Relaxed surfaces of Ni2GaO4 (Fd-3m)

Miller indices refer to the conventional cell with roughly a = 8.2 Å. A slab's termination, or an adsorbate's site, needn't be the most stable one. Unless it was free, the lattice is the bulk crystal's, which may come from another functional.

A (100) slab with OH added as an adsorbate (4 Ga, 1 H, 8 Ni and 17 O atoms, net moment 11 μB), relaxed in RPBE with the first 14 atoms held:
30
Lattice="5.9147 0 0 0 5.9147 0 0 0 21.3609" pbc="T T F"
O 0.187 2.957 5.745
O 2.778 2.957 5.745
O 2.7 -0.001 5.946
Ni 1.484 1.478 5.86
Ni 1.484 4.436 5.861
O 0.273 5.914 5.934
Ga 4.439 2.959 6.732
O 1.479 1.391 7.831
O 1.479 4.523 7.831
Ni 0 0 7.893
Ni 2.957 0 7.893
O 4.436 1.391 7.955
O 4.436 4.523 7.955
Ga 1.479 2.957 8.939
O 5.81 0.01 9.834
O 3.029 5.9 9.936
Ni 4.447 1.477 9.994
O 5.832 2.958 10.023
Ni 4.417 4.399 10.003
O 3.026 2.931 10.069
Ga 1.463 0.118 10.994
Ni 0.028 2.956 12.046
O 4.66 1.446 12.129
O 1.454 1.67 12.139
Ni 2.98 2.777 12.088
O 4.4 4.145 12.115
O 0.969 4.755 12.316
Ga 5.219 5.676 12.971
O 5.105 5.659 14.78
H 4.752 0.575 15.134

A (100) slab with O2H added as an adsorbate (4 Ga, 1 H, 8 Ni and 18 O atoms, net moment 10.6 μB), relaxed in RPBE with the first 14 atoms held:
31
Lattice="5.9147 0 0 0 5.9147 0 0 0 21.3609" pbc="T T F"
O 0.187 2.957 5.745
O 2.778 2.957 5.745
O 2.7 -0.001 5.946
Ni 1.484 1.478 5.86
Ni 1.484 4.436 5.861
O 0.273 5.914 5.934
Ga 4.439 2.959 6.732
O 1.479 1.391 7.831
O 1.479 4.523 7.831
Ni 0 0 7.893
Ni 2.957 0 7.893
O 4.436 1.391 7.955
O 4.436 4.523 7.955
Ga 1.479 2.957 8.939
O 5.845 0.036 9.883
Ni 4.428 4.368 9.91
Ni 4.438 1.461 10.011
O 5.842 2.946 10.022
O 3.019 5.882 9.982
O 2.977 2.862 10.125
Ga 1.466 0.238 11.059
O 4.374 4.142 11.839
Ni 0.099 2.985 12.043
Ni 2.959 2.976 12.108
O 4.602 1.462 12.19
O 1.565 1.761 12.233
O 0.835 5.014 12.52
Ga 4.948 5.67 12.734
H 2.412 5.242 13.798
O 3.043 3.437 13.944
O 3.286 4.887 14.114

A (100) slab with CO2H added as an adsorbate (1 C, 4 Ga, 1 H, 8 Ni and 18 O atoms, net moment 13 μB), relaxed in RPBE with the first 14 atoms held:
32
Lattice="5.9147 0 0 0 5.9147 0 0 0 21.3609" pbc="T T F"
Ga 5.121 5.64 6.307
O 4.551 1.43 6.448
O 0.895 4.75 6.442
O 4.241 4.091 6.629
O 1.449 1.53 6.707
Ni 2.908 2.674 6.803
Ni 0.031 2.888 6.795
Ga 1.479 0 7.831
O 3.045 2.957 8.815
O 5.827 2.957 8.815
O 3.045 0 8.939
O 5.827 0 8.939
Ni 4.436 1.479 8.877
Ni 4.436 4.436 8.877
Ga 1.482 2.934 9.912
O 1.489 1.328 10.974
O 4.383 1.389 10.982
O 1.519 4.525 10.965
O 4.421 4.573 10.972
Ni 2.96 5.907 10.956
Ni 5.903 5.901 10.98
Ga 4.34 2.984 12.113
O 0.19 5.881 12.878
Ni 1.38 1.531 12.989
Ni 1.377 4.394 13.028
O 0.071 2.99 13.069
O 2.703 2.97 13.096
O 2.742 5.785 13.281
H 4.893 0.064 14.132
C 3.075 5.575 14.617
O 4.315 5.894 14.947
O 2.235 5.119 15.378

A (100) slab with CO2H added as an adsorbate (1 C, 4 Ga, 1 H, 8 Ni and 18 O atoms, net moment 13 μB), relaxed in RPBE with the first 14 atoms held:
32
Lattice="5.9147 0 0 0 5.9147 0 0 0 21.3609" pbc="T T F"
Ga 5.121 5.64 6.307
O 4.551 1.43 6.448
O 0.895 4.75 6.442
O 4.241 4.091 6.629
O 1.449 1.53 6.707
Ni 2.908 2.674 6.803
Ni 0.031 2.888 6.795
Ga 1.479 0 7.831
O 3.045 2.957 8.815
O 5.827 2.957 8.815
O 3.045 0 8.939
O 5.827 0 8.939
Ni 4.436 1.479 8.877
Ni 4.436 4.436 8.877
Ga 1.472 2.965 9.902
O 1.414 1.359 10.948
Ni 2.947 0.005 10.961
O 4.457 1.345 10.964
O 4.483 4.541 10.993
O 1.441 4.561 10.978
Ni 5.902 5.909 10.954
Ga 4.531 2.943 12.107
O 2.77 0.048 12.811
Ni 1.597 1.516 12.975
O 2.872 2.925 13.01
Ni 1.583 4.394 13.023
O 0.24 2.892 13.129
O 0.343 0.08 13.466
C 5.478 0.065 14.619
H 5.544 1.999 14.57
O 5.203 1.261 15.145
O 5.099 4.93 15.094

A (100) slab (4 Ga, 8 Ni and 16 O atoms, net moment 12 μB), relaxed in RPBE with the first 14 atoms held:
28
Lattice="5.9147 0 0 0 5.9147 0 0 0 21.3609" pbc="T T F"
Ga 5.121 5.64 6.307
O 4.551 1.43 6.448
O 0.895 4.75 6.442
O 4.241 4.091 6.629
O 1.449 1.53 6.707
Ni 2.908 2.674 6.803
Ni 0.031 2.888 6.795
Ga 1.479 0 7.831
O 3.045 2.957 8.815
O 5.827 2.957 8.815
O 3.045 0 8.939
O 5.827 0 8.939
Ni 4.436 1.479 8.877
Ni 4.436 4.436 8.877
Ga 1.476 2.939 9.875
O 1.459 1.341 10.895
O 1.488 4.535 10.894
O 4.418 1.387 10.975
O 4.449 4.553 10.988
Ni 2.95 5.908 10.963
Ni 5.906 5.913 10.98
Ga 4.439 2.961 12.135
Ni 1.484 1.472 12.927
Ni 1.485 4.428 12.924
O 0.282 5.904 12.892
O 2.693 5.909 12.864
O 0.206 2.952 13.068
O 2.759 2.953 13.067

A (100) slab with CO2H added as an adsorbate (1 C, 4 Ga, 1 H, 8 Ni and 18 O atoms, net moment 11 μB), relaxed in RPBE with the first 14 atoms held:
32
Lattice="5.9147 0 0 0 5.9147 0 0 0 21.3609" pbc="T T F"
O 0.187 2.957 5.745
O 2.778 2.957 5.745
O 2.7 -0.001 5.946
Ni 1.484 1.478 5.86
Ni 1.484 4.436 5.861
O 0.273 5.914 5.934
Ga 4.439 2.959 6.732
O 1.479 1.391 7.831
O 1.479 4.523 7.831
Ni 0 0 7.893
Ni 2.957 0 7.893
O 4.436 1.391 7.955
O 4.436 4.523 7.955
Ga 1.479 2.957 8.939
O 5.827 0.021 9.823
O 3.064 5.897 9.905
Ni 4.469 1.475 9.996
O 3.035 2.907 10.049
Ni 4.431 4.381 9.984
O 5.85 2.947 10.06
Ga 1.501 0.164 10.968
O 4.353 4.171 12.018
O 4.621 1.409 12.149
Ni 2.977 2.771 12.07
O 1.479 1.667 12.151
Ni 0.029 2.974 12.153
O 0.983 4.843 12.287
Ga 5.218 5.666 12.832
O 5.812 3.154 14.396
O 5.131 5.327 14.722
C 5.474 4.123 15.1
H 5.437 3.995 16.201
